Relaxed point defects in Cu2ZnIn2S5 (Cm)

Each is one defect in a periodic cell, named by the atoms that it adds and removes. Nearby atoms may have rearranged, and its site needn't be the most stable one. Unless it was free, the lattice is the bulk crystal's, which may come from another functional.

Sb in place of one S atom (Cu10In10S24SbZn5, charge -1), loosely relaxed in r2SCAN:
50
Lattice="-1.4808 -7.8206 5.2722 -8.6525 1.9552 -5.2724 2.9616 -3.9103 -10.5444" pbc="T T T"
In -4.626 -3.906 -12.596
In -0.809 -3.934 -11.453
S -3.148 -3.957 -10.584
Cu 2.869 -3.897 -10.579
Cu -7.178 -5.894 -10.51
S 0.793 -3.945 -9.559
Cu -3.419 -1.959 -9.481
Cu -3.421 -5.907 -9.403
S -5.754 -9.785 -8.843
S -5.626 -5.899 -8.786
S -5.633 -1.988 -8.85
Zn 0.433 -5.893 -8.316
Sb -1.937 -9.786 -7.998
S -1.868 -5.82 -7.699
S -1.867 -1.937 -7.743
In -6.137 -0.003 -7.463
In -6.092 -3.925 -7.362
In -6.076 -7.85 -7.314
S 1.8 -9.769 -6.458
S 1.732 -5.9 -6.43
In -2.251 -7.821 -6.164
In -2.244 -3.883 -6.23
S -4.616 -0.044 -5.492
S -4.559 -3.884 -5.377
S -4.599 -7.775 -5.303
Cu -8.606 -5.874 -5.32
Cu 1.457 -3.934 -5.279
Cu -8.604 -1.902 -5.307
S -0.641 -7.79 -4.274
S -0.668 -3.904 -4.334
Cu -4.884 -5.81 -4.169
Cu -4.876 -1.94 -4.185
S -7.092 -5.834 -3.575
S -7.083 -1.904 -3.575
Zn -1.023 -9.783 -3.077
Zn -1.069 -1.934 -3.093
Zn -1.029 -5.849 -3.049
S -3.355 -2.015 -2.452
S -3.345 -5.859 -2.444
In -7.568 -3.866 -2.143
S 0.271 -9.801 -1.184
S 0.285 -5.833 -1.172
S 0.262 -1.913 -1.231
In -3.74 -7.816 -0.947
In -3.72 -3.924 -0.913
S -6.073 -3.867 -0.168
Cu -6.655 -5.882 0.786
S -2.073 -7.854 0.864
S -2.055 -3.87 0.894
Zn -2.4 -5.865 2.165

Sb in place of one S atom (Cu10In10S24SbZn5, charge +1), loosely relaxed in r2SCAN:
50
Lattice="-1.4808 -7.8206 5.2722 -8.6525 1.9552 -5.2724 2.9616 -3.9103 -10.5444" pbc="T T T"
In -4.582 -4.011 -12.591
In -0.808 -3.893 -11.554
S -3.089 -3.934 -10.612
Cu 2.87 -4.215 -10.282
Cu -7.251 -5.551 -10.24
S 0.716 -3.93 -9.587
Cu -3.411 -5.902 -9.479
Cu -3.443 -1.967 -9.484
S -5.636 -1.972 -8.832
S -5.622 -9.84 -8.74
S -5.58 -5.856 -8.726
Zn 0.37 -5.922 -8.371
S -1.988 -9.77 -7.811
S -1.9 -1.967 -7.758
S -1.897 -5.883 -7.731
In -6.081 0.019 -7.42
In -6.125 -7.849 -7.329
In -6.098 -3.873 -7.304
S 1.726 -5.905 -6.496
In -2.292 -7.849 -6.255
Sb 1.581 -9.763 -6.219
In -2.264 -3.915 -6.238
S -4.585 -7.838 -5.371
S -4.556 -3.902 -5.353
S -4.595 0.012 -5.421
Cu 1.46 -3.958 -5.276
Cu -8.627 -1.916 -5.296
S -0.773 -7.784 -4.291
S -0.676 -3.89 -4.349
Cu -4.883 -5.874 -4.226
Cu -4.888 -1.932 -4.233
S -7.075 -5.887 -3.625
S -7.072 -1.959 -3.593
Zn -1.081 -9.775 -3.059
Zn -1.079 -1.906 -3.139
Zn -1.081 -5.797 -3.048
S -3.371 -5.844 -2.487
S -3.358 -1.928 -2.506
In -7.557 -3.947 -2.148
S 0.23 -9.808 -1.187
S 0.249 -5.85 -1.18
S 0.251 -1.918 -1.245
In -3.767 -7.813 -1.006
In -3.744 -3.883 -0.997
S -6.021 -3.903 -0.135
Cu -0.023 -7.838 -0.021
S -2.174 -7.796 0.863
S -2.138 -3.888 0.864
Cu -6.448 -5.854 0.984
Zn -2.619 -5.838 2.095

Sb in place of one S atom (Cu10In10S24SbZn5, atomic moments summing to 0.7 μB), loosely relaxed in r2SCAN:
50
Lattice="-1.4808 -7.8206 5.2722 -8.6525 1.9552 -5.2724 2.9616 -3.9103 -10.5444" pbc="T T T"
In -4.631 -3.937 -12.58
In -0.823 -3.955 -11.46
S -3.144 -3.954 -10.581
S 0.815 -3.921 -9.585
Cu -3.417 -1.96 -9.478
Cu -3.427 -5.9 -9.391
S -5.724 -9.785 -8.802
S -5.636 -5.897 -8.793
S -5.625 -1.982 -8.838
Zn 0.44 -5.863 -8.328
Sb -1.911 -9.778 -8.004
S -1.861 -5.801 -7.709
S -1.869 -1.942 -7.747
In -6.092 -3.922 -7.355
In -6.13 -0.01 -7.45
In -6.099 -7.818 -7.298
S 1.744 -9.757 -6.48
S 1.727 -5.895 -6.435
In -2.292 -7.783 -6.179
In -2.243 -3.875 -6.217
S -4.597 -0.039 -5.455
S -4.561 -3.884 -5.374
Cu 1.435 -11.699 -5.287
S -4.615 -7.776 -5.299
Cu -8.591 -5.882 -5.319
Cu 1.466 -3.946 -5.262
Cu -8.599 -1.909 -5.312
Cu 1.463 -7.843 -5.23
S -0.664 -7.798 -4.303
S -0.663 -3.912 -4.327
Cu -4.884 -5.807 -4.165
Cu -4.879 -1.946 -4.178
S -7.093 -5.842 -3.564
S -7.085 -1.921 -3.566
Zn -1.032 -9.773 -3.077
Zn -1.03 -5.858 -3.054
Zn -1.063 -1.956 -3.079
S -3.354 -2.023 -2.451
S -3.347 -5.87 -2.448
In -7.595 -3.879 -2.144
S 0.256 -9.813 -1.177
S 0.281 -5.846 -1.172
S 0.271 -1.91 -1.211
In -3.723 -7.827 -0.957
In -3.728 -3.935 -0.931
S -6.084 -3.86 -0.152
Cu -6.665 -5.872 0.774
S -2.064 -7.878 0.863
S -2.06 -3.851 0.877
Zn -2.34 -5.869 2.061
